Relaxed structures: Fd-3m SrPd2(111) on R-3c Al2O3(0001)

3 cells of SrPd2(111) on 4 of Al2O3(0001), with [1-21] along [1-210]; the film is strained by −1.0% and −1.0% in the plane and +1.1% along its normal. The learned potential PET-MAD placed the film on the substrate, for up to three pairs of terminations. DFT then relaxed up to 6 Å on each side of the interface, with the rest of the substrate held and the rest of the film rigid, and the same atoms of each slab alone.

The interface (64 Al, 96 O, 36 Pd and 18 Sr atoms), relaxed in r2SCAN+rVV10:
214
Lattice="9.4981 0 0 -4.7491 8.2256 0 0 0 44.8" pbc="T T F"
Al 0.001 2.742 7.177
Al 4.75 2.742 7.177
Al -2.374 6.855 7.177
Al 2.375 6.855 7.177
O 3.249 0.062 7.369
O 7.999 0.062 7.369
O 0.804 1.268 7.369
O 5.553 1.268 7.369
O 3.071 2.781 7.369
O 7.82 2.781 7.369
O 0.875 4.175 7.369
O 5.624 4.175 7.369
O -1.571 5.381 7.369
O 3.178 5.381 7.369
O 0.697 6.894 7.369
O 5.446 6.894 7.369
Al 2.375 1.37 8.252
Al 7.124 1.37 8.252
Al 0 5.483 8.252
Al 4.749 5.483 8.252
Al 0 0 8.515
Al 4.749 0 8.515
Al -2.374 4.112 8.515
Al 2.375 4.112 8.515
O 1.637 0.089 9.516
O 6.386 0.089 9.516
O 3.853 1.371 9.517
O 8.602 1.371 9.517
O 1.634 2.649 9.515
O 6.383 2.649 9.515
O -0.737 4.202 9.516
O 4.012 4.202 9.516
O 1.478 5.484 9.517
O 6.227 5.484 9.517
O -0.74 6.762 9.515
O 4.009 6.762 9.515
Al 0 2.741 10.391
Al 4.749 2.741 10.391
Al -2.375 6.854 10.391
Al 2.375 6.854 10.391
Al 2.374 1.371 10.848
Al 7.123 1.371 10.848
Al 0 5.484 10.848
Al 4.749 5.484 10.848
O 0.727 1.482 11.693
O 5.476 1.482 11.693
O -1.454 2.742 11.693
O 3.295 2.742 11.693
O 0.727 4.001 11.693
O 5.476 4.001 11.693
O -1.647 5.595 11.693
O 3.102 5.595 11.693
O -3.829 6.855 11.693
O 0.92 6.855 11.693
O -1.647 8.114 11.693
O 3.102 8.114 11.693
Al 0 0 12.531
Al 4.749 0 12.531
Al -2.375 4.113 12.531
Al 2.375 4.113 12.531
Al 0 2.742 13.014
Al 4.749 2.742 13.014
Al -2.375 6.855 13.014
Al 2.374 6.855 13.014
O 1.454 0 13.852
O 6.203 0 13.852
O -0.727 1.26 13.852
O 4.022 1.26 13.852
O 1.647 2.853 13.852
O 6.396 2.853 13.852
O -0.92 4.113 13.852
O 3.829 4.113 13.852
O -3.102 5.372 13.852
O 1.647 5.372 13.852
O -0.727 6.966 13.852
O 4.022 6.966 13.852
Al 2.374 1.371 14.69
Al 7.124 1.371 14.69
Al 0 5.484 14.69
Al 4.749 5.484 14.69
Al 0 0 15.172
Al 4.749 0 15.172
Al -2.375 4.113 15.172
Al 2.375 4.113 15.172
O 3.102 0.111 16.011
O 7.851 0.111 16.011
O 0.92 1.371 16.011
O 5.669 1.371 16.011
O 3.102 2.631 16.011
O 7.851 2.631 16.011
O 0.727 4.224 16.011
O 5.476 4.224 16.011
O -1.454 5.484 16.011
O 3.295 5.484 16.011
O 0.727 6.743 16.011
O 5.476 6.743 16.011
Al 0 2.742 16.849
Al 4.749 2.742 16.849
Al -2.375 6.855 16.849
Al 2.374 6.855 16.849
Al 2.374 1.371 17.331
Al 7.124 1.371 17.331
Al 0 5.484 17.331
Al 4.749 5.484 17.331
O -0.727 1.482 18.169
O 4.022 1.482 18.169
O 1.454 2.742 18.169
O 6.203 2.742 18.169
O -0.727 4.001 18.169
O 4.022 4.001 18.169
O -3.102 5.595 18.169
O 1.647 5.595 18.169
O -0.92 6.855 18.169
O 3.829 6.855 18.169
O -3.102 8.114 18.169
O 1.647 8.114 18.169
Al -0.017 0.03 19.034
Al 4.784 -0.001 19.033
Al 2.375 4.113 19.012
Al 7.106 4.083 19.034
Al -2.375 6.854 19.324
Al 4.734 2.738 19.515
Al 0.004 2.757 19.514
Al 2.385 6.843 19.514
O 8.054 0.01 20.34
O 5.481 1.245 20.338
O 3.083 2.827 20.34
O 7.837 2.857 20.339
O 0.905 4.142 20.341
O 3.134 5.371 20.342
O 0.733 1.276 20.357
O 5.653 4.109 20.357
O -1.669 5.494 20.401
O -3.906 6.923 20.401
O 0.738 6.953 20.357
O -1.549 8.145 20.401
Al 7.124 1.371 21.344
Al 2.35 1.409 21.409
Al 4.729 5.442 21.41
Al 0.045 5.486 21.41
Al 2.375 4.112 21.592
Al -0.014 0.039 21.67
Al 7.096 4.08 21.671
Al 0.041 8.219 21.67
Al -2.374 6.855 21.759
O 3.892 1.338 22.428
O -0.789 4.187 22.433
O 4.02 6.815 22.433
O 1.601 0.046 22.484
O 6.355 0.089 22.536
O 8.618 1.346 22.537
O 1.663 2.73 22.538
O 6.397 2.677 22.536
O 3.928 4.187 22.537
O 1.533 5.42 22.538
O 6.284 5.476 22.485
O -0.76 6.817 22.484
Al 4.737 2.743 23.069
Al 0.008 2.751 23.064
Al 2.379 6.843 23.063
Pd 3.959 1.412 24.832
Pd -0.749 4.075 24.838
Sr -2.379 6.846 24.759
Pd 3.905 6.836 24.836
Sr 7.121 1.371 24.853
Sr 2.376 4.111 24.937
Pd 0.017 2.723 26.921
Pd 4.769 2.776 26.898
Pd 2.349 6.861 26.92
Pd 0.009 0.013 26.952
Pd 2.368 1.372 26.973
Pd -2.378 4.125 26.965
Pd 0.007 5.499 26.971
Pd 4.76 5.486 26.981
Pd 0.004 8.222 26.956
Sr 7.127 1.379 28.499
Sr 2.379 4.12 28.532
Sr -2.372 6.861 28.487
Pd 0.783 1.389 29.202
Pd 5.535 4.097 29.201
Pd 0.81 6.864 29.202
Sr 3.96 1.368 29.737
Sr -0.797 4.122 29.742
Sr 3.967 6.862 29.742
Pd 6.338 0.008 31.446
Pd -0.788 1.382 31.449
Pd 1.589 2.75 31.446
Pd 3.961 4.123 31.449
Pd -3.16 5.492 31.446
Pd -0.788 6.865 31.449
Pd 1.588 0.011 31.45
Pd 6.337 2.753 31.45
Pd 1.588 5.495 31.45
Sr 3.96 1.377 33.134
Sr -0.789 4.119 33.134
Sr 3.96 6.861 33.134
Pd 7.128 1.38 33.719
Pd 2.379 4.122 33.719
Pd -2.37 6.864 33.719
Sr 0.793 1.377 34.263
Sr 5.542 4.119 34.263
Sr 0.793 6.861 34.263
Pd 3.174 0.019 35.989
Pd 5.532 1.379 35.985
Pd 3.175 2.74 35.986
Pd -1.575 2.76 35.989
Pd 0.783 4.121 35.985
Pd -1.574 5.482 35.986
Pd 3.174 5.502 35.989
Pd 5.532 6.863 35.985
Pd 3.175 8.224 35.986
Sr 0.797 1.383 37.624
Sr 5.546 4.125 37.624
Sr 0.797 6.866 37.624

The strained slab of Fd-3m SrPd2(111) alone (36 Pd and 18 Sr atoms), relaxed in r2SCAN+rVV10:
54
Lattice="9.4981 0 0 -4.7491 8.2256 0 0 0 25.92" pbc="T T F"
Pd 3.957 1.371 6.523
Pd -0.793 4.113 6.523
Pd 3.957 6.855 6.523
Sr 7.124 1.372 6.78
Sr 2.375 4.114 6.78
Sr -2.374 6.856 6.78
Pd 0.005 0.01 8.684
Pd 2.363 1.371 8.682
Pd 0.006 2.732 8.681
Pd 4.755 2.751 8.684
Pd 7.112 4.113 8.682
Pd 0.005 5.493 8.684
Pd 4.755 5.474 8.681
Pd 2.363 6.855 8.682
Pd 0.006 8.216 8.681
Sr 7.123 1.372 10.305
Sr 2.374 4.114 10.305
Sr -2.375 6.856 10.305
Pd 0.791 1.372 10.942
Pd 5.54 4.114 10.942
Pd 0.791 6.856 10.942
Sr 3.957 1.371 11.478
Sr -0.792 4.113 11.478
Sr 3.957 6.855 11.478
Pd 1.585 0.005 13.199
Pd 6.335 0.002 13.195
Pd -0.791 1.376 13.197
Pd 1.586 2.744 13.195
Pd 6.334 2.747 13.199
Pd 3.958 4.118 13.197
Pd -3.163 5.486 13.195
Pd 1.585 5.489 13.199
Pd -0.791 6.859 13.197
Sr 3.957 1.371 14.882
Sr -0.792 4.113 14.882
Sr 3.957 6.855 14.882
Pd 7.125 1.374 15.467
Pd 2.376 4.116 15.467
Pd -2.373 6.858 15.467
Sr 0.79 1.371 16.011
Sr 5.539 4.113 16.011
Sr 0.79 6.855 16.011
Pd 3.171 0.013 17.738
Pd 5.529 1.373 17.733
Pd 3.172 2.734 17.735
Pd -1.578 2.755 17.738
Pd 0.78 4.115 17.733
Pd -1.577 5.476 17.735
Pd 3.171 5.496 17.738
Pd 5.529 6.857 17.733
Pd 3.172 8.218 17.735
Sr 0.794 1.377 19.373
Sr 5.543 4.119 19.373
Sr 0.794 6.861 19.373

The interface (64 Al, 96 O, 36 Pd and 18 Sr atoms), relaxed in r2SCAN+rVV10:
214
Lattice="9.4981 0 0 -4.7491 8.2256 0 0 0 43.2" pbc="T T F"
Al 0.001 2.742 6.552
Al 4.75 2.742 6.552
Al -2.374 6.855 6.552
Al 2.375 6.855 6.552
O 3.249 0.062 6.745
O 7.999 0.062 6.745
O 0.804 1.268 6.745
O 5.553 1.268 6.745
O 3.071 2.781 6.744
O 7.82 2.781 6.744
O 0.875 4.175 6.745
O 5.624 4.175 6.745
O -1.571 5.381 6.745
O 3.178 5.381 6.745
O 0.697 6.894 6.744
O 5.446 6.894 6.744
Al 2.375 1.37 7.628
Al 7.124 1.37 7.628
Al 0 5.483 7.628
Al 4.749 5.483 7.628
Al 0 0 7.891
Al 4.749 0 7.891
Al -2.374 4.112 7.891
Al 2.375 4.112 7.891
O 1.637 0.089 8.892
O 6.386 0.089 8.892
O 3.853 1.371 8.893
O 8.602 1.371 8.893
O 1.634 2.649 8.891
O 6.383 2.649 8.891
O -0.737 4.202 8.892
O 4.012 4.202 8.892
O 1.478 5.484 8.893
O 6.227 5.484 8.893
O -0.74 6.762 8.891
O 4.009 6.762 8.891
Al 0 2.741 9.766
Al 4.749 2.741 9.766
Al -2.375 6.854 9.766
Al 2.375 6.854 9.766
Al 2.374 1.371 10.223
Al 7.123 1.371 10.223
Al 0 5.484 10.223
Al 4.749 5.484 10.223
O 0.727 1.482 11.069
O 5.476 1.482 11.069
O -1.454 2.742 11.069
O 3.295 2.742 11.069
O 0.727 4.001 11.069
O 5.476 4.001 11.069
O -1.647 5.595 11.069
O 3.102 5.595 11.069
O -3.829 6.855 11.069
O 0.92 6.855 11.069
O -1.647 8.114 11.069
O 3.102 8.114 11.069
Al 0 0 11.907
Al 4.749 0 11.907
Al -2.375 4.113 11.907
Al 2.375 4.113 11.907
Al 0 2.742 12.389
Al 4.749 2.742 12.389
Al -2.375 6.855 12.389
Al 2.374 6.855 12.389
O 1.454 0 13.227
O 6.203 0 13.227
O -0.727 1.26 13.227
O 4.022 1.26 13.227
O 1.647 2.853 13.227
O 6.396 2.853 13.227
O -0.92 4.113 13.227
O 3.829 4.113 13.227
O -3.102 5.372 13.227
O 1.647 5.372 13.227
O -0.727 6.966 13.227
O 4.022 6.966 13.227
Al 2.374 1.371 14.066
Al 7.124 1.371 14.066
Al 0 5.484 14.066
Al 4.749 5.484 14.066
Al 0 0 14.548
Al 4.749 0 14.548
Al -2.375 4.113 14.548
Al 2.375 4.113 14.548
O 3.102 0.111 15.386
O 7.851 0.111 15.386
O 0.92 1.371 15.386
O 5.669 1.371 15.386
O 3.102 2.631 15.386
O 7.851 2.631 15.386
O 0.727 4.224 15.386
O 5.476 4.224 15.386
O -1.454 5.484 15.386
O 3.295 5.484 15.386
O 0.727 6.743 15.386
O 5.476 6.743 15.386
Al 0 2.742 16.224
Al 4.749 2.742 16.224
Al -2.375 6.855 16.224
Al 2.374 6.855 16.224
Al 2.374 1.371 16.707
Al 7.124 1.371 16.707
Al 0 5.484 16.707
Al 4.749 5.484 16.707
O -0.727 1.482 17.545
O 4.022 1.482 17.545
O 1.454 2.742 17.545
O 6.203 2.742 17.545
O -0.727 4.001 17.545
O 4.022 4.001 17.545
O -3.102 5.595 17.545
O 1.647 5.595 17.545
O -0.92 6.855 17.545
O 3.829 6.855 17.545
O -3.102 8.114 17.545
O 1.647 8.114 17.545
Al 4.733 0.033 18.414
Al -2.375 4.113 18.369
Al 2.354 4.082 18.414
Al -4.712 8.223 18.414
Al 2.374 6.855 18.676
Al -0.015 2.743 18.898
Al 4.757 2.754 18.897
Al -2.368 6.842 18.897
O 3.307 0.01 19.717
O 0.729 1.244 19.716
O 5.481 1.274 19.74
O 7.827 2.822 19.715
O 3.087 2.859 19.717
O 0.905 4.11 19.739
O 5.654 4.148 19.715
O -1.61 5.368 19.715
O -4.012 6.954 19.74
O 3.085 5.495 19.778
O 0.841 6.919 19.777
O 3.197 8.149 19.778
Al 2.374 1.371 20.679
Al 7.108 1.419 20.813
Al -0.035 5.446 20.813
Al 4.798 5.473 20.813
Al -2.375 4.113 20.922
Al 2.374 6.855 21.045
Al 0.044 0.011 21.065
Al 4.717 0.033 21.065
Al 2.362 4.069 21.065
O 6.355 0.034 21.843
O 1.542 5.487 21.842
O 3.975 6.818 21.843
O 1.632 0.072 21.905
O 3.87 1.377 21.905
O 8.655 1.355 21.86
O 1.621 2.663 21.903
O 6.391 2.754 21.917
O -0.833 4.158 21.915
O 3.968 4.165 21.862
O 6.313 5.426 21.917
O -0.752 6.819 21.861
Al -0.018 2.736 22.567
Al 4.751 2.76 22.567
Al -2.36 6.842 22.567
Sr 2.372 6.854 23.834
Sr 2.372 1.372 23.905
Sr -2.374 4.112 23.95
Pd -0.025 2.697 25.19
Pd 4.718 2.787 25.189
Pd -2.324 6.857 25.189
Pd 4.744 0.042 25.564
Pd 7.088 1.394 25.572
Pd 2.34 4.092 25.564
Pd -0.004 5.445 25.571
Pd 4.785 5.503 25.572
Pd -4.716 8.21 25.566
Sr 2.369 1.371 27.2
Sr 7.122 4.11 27.223
Sr 2.372 6.854 27.2
Pd -0.765 1.422 27.732
Pd 3.983 4.062 27.732
Pd -0.853 6.857 27.732
Sr 5.542 1.361 28.336
Sr 0.798 4.125 28.335
Sr 5.527 6.858 28.337
Pd 0.786 1.37 30.009
Pd 3.162 2.738 30.012
Pd 7.912 2.739 30.013
Pd 5.535 4.112 30.009
Pd -1.587 5.48 30.012
Pd 3.163 5.48 30.013
Pd 0.786 6.854 30.009
Pd -1.586 8.222 30.013
Pd 3.162 8.222 30.012
Sr 5.533 1.367 31.711
Sr 0.784 4.109 31.711
Sr 5.533 6.851 31.711
Pd 2.368 1.367 32.26
Pd 7.117 4.109 32.26
Pd 2.368 6.851 32.26
Sr 8.698 1.367 32.896
Sr 3.949 4.108 32.896
Sr -0.8 6.85 32.896
Pd 1.581 0.001 34.499
Pd 3.946 1.364 34.497
Pd 1.582 2.732 34.5
Pd 6.33 2.743 34.499
Pd -0.803 4.106 34.497
Pd 1.581 5.485 34.499
Pd 6.331 5.474 34.5
Pd 3.946 6.848 34.497
Pd 1.582 8.216 34.5
Sr 8.701 1.366 36.425
Sr 3.952 4.107 36.425
Sr -0.797 6.849 36.425
Pd 5.531 1.371 36.658
Pd 0.782 4.112 36.658
Pd 5.531 6.854 36.658

The strained slab of Fd-3m SrPd2(111) alone (36 Pd and 18 Sr atoms), relaxed in r2SCAN+rVV10:
54
Lattice="9.4981 0 0 -4.7491 8.2256 0 0 0 25.92" pbc="T T F"
Sr 2.373 1.378 6.539
Sr -2.376 4.119 6.539
Sr 2.373 6.861 6.539
Pd 4.75 0.011 8.197
Pd 7.115 1.376 8.188
Pd 4.749 2.741 8.188
Pd 0.001 2.752 8.197
Pd 2.366 4.117 8.188
Pd 0 5.483 8.188
Pd 4.75 5.494 8.197
Pd -2.383 6.859 8.188
Pd -4.749 8.225 8.188
Sr 2.37 1.371 9.914
Sr 7.119 4.113 9.914
Sr 2.37 6.855 9.914
Pd 8.701 1.371 10.45
Pd 3.952 4.113 10.45
Pd -0.797 6.855 10.45
Sr 5.538 1.374 11.033
Sr 0.789 4.116 11.033
Sr -3.96 6.858 11.033
Pd 3.164 0 12.726
Pd 7.912 0 12.725
Pd 0.788 1.374 12.722
Pd 3.163 2.741 12.725
Pd 7.913 2.742 12.726
Pd 5.537 4.116 12.722
Pd -1.586 5.483 12.725
Pd 3.164 5.484 12.726
Pd 0.788 6.857 12.722
Sr 5.535 1.371 14.424
Sr 0.785 4.112 14.424
Sr 5.534 6.854 14.424
Pd 2.37 1.371 14.973
Pd 7.119 4.112 14.973
Pd 2.37 6.854 14.973
Sr 8.699 1.37 15.609
Sr 3.95 4.112 15.609
Sr -0.799 6.854 15.609
Pd 1.582 0.004 17.211
Pd 3.948 1.368 17.21
Pd 1.583 2.736 17.213
Pd 6.331 2.746 17.211
Pd -0.801 4.11 17.21
Pd 1.582 5.488 17.211
Pd 6.332 5.478 17.213
Pd 3.948 6.851 17.21
Pd 1.583 8.22 17.213
Sr 8.702 1.369 19.138
Sr 3.953 4.111 19.138
Sr -0.796 6.853 19.138
Pd 5.533 1.374 19.371
Pd 0.784 4.116 19.371
Pd 5.533 6.858 19.371
